Crystal record: Ag2AuTeSe3Br (Cm)

This crystal was modelled from Ag3TeSe3Br (R3m; itself a constructed crystal) by replacing 33.3% of the Ag by Au in an ordered pattern.

Structure relaxed by r2SCAN in our DFT code. Relaxed separately: the hybrid HSE06 (our DFT code), PBEsol (our DFT code) and the machine-learned potential PET-OMat-S.

Computing times, on virtual CPUs of a shared AMD EPYC server
Method | k-points | One run
r2SCAN (our DFT code) | 4×4×4 | 98 s on 1 CPU
r2SCAN (VASP) | 4×4×4 | not given
PBEsol (our DFT code) | 4×4×4 | 61 s on 1 CPU
SCAN (VASP) | 4×4×4 | not given
TASK (VASP) | 4×4×4 | not given
HSE06 (our DFT code) | 4×4×4 | 3.2 min on 2 CPUs
HISS (our DFT code) | 3×3×3 | 1.9 min on 1 CPU
PET-OMat-S | n/a | under 1 s on 1 CPU
One run is the wall time to compute the 8-atom cell from scratch, at fixed geometry with those k-points, plus any analysis of its bands, orbitals and charges, which differs between methods.

Spin-orbit coupling is left out of the properties listed below, though the crystal holds Te. The formation energy's elemental references include the Br2 molecule.

The crystal is monoclinic (Cm). Its primitive cell in fractional coordinates:
a, b, c = 6.241, 5.884, 6.241 Å; α, β, γ = 85.29°, 81.08°, 85.29°
Se 0.9267 0.4513 0.9267
Se 0.9287 0.9169 0.4599
Se 0.4599 0.9169 0.9287
Br 0.3185 0.3325 0.3185
Au 0.0911 0.7763 0.0911
Ag 0.1659 0.1229 0.7088
Ag 0.7088 0.1229 0.1659
Te 0.6705 0.6306 0.6705

Te has 3 Se at 2.54 to 2.57 Å.

Property | Method and value
Band gap (eV) | r2SCAN gives 0.55, HSE06 gives 1.24, PBEsol gives 0.25
Formation energy (eV/atom) | r2SCAN gives −0.143, HSE06 gives −0.162, PBEsol gives −0.064, PET-OMat-S gives −0.128
Volume per atom (Å³) | r2SCAN gives 28.14, HSE06 gives 28.74, PBEsol gives 26.70, PET-OMat-S gives 29.22
Harmonic-mean electron mass (m_e) | r2SCAN gives 0.148

In r2SCAN the gap is nearly direct.

At 0 K, PBEsol finds a vibration that is very soft or unstable. Its r2SCAN energy of mixing from Ag3TeSe3Br and Au3TeSe3Br in the R3m structure is −6 meV/atom.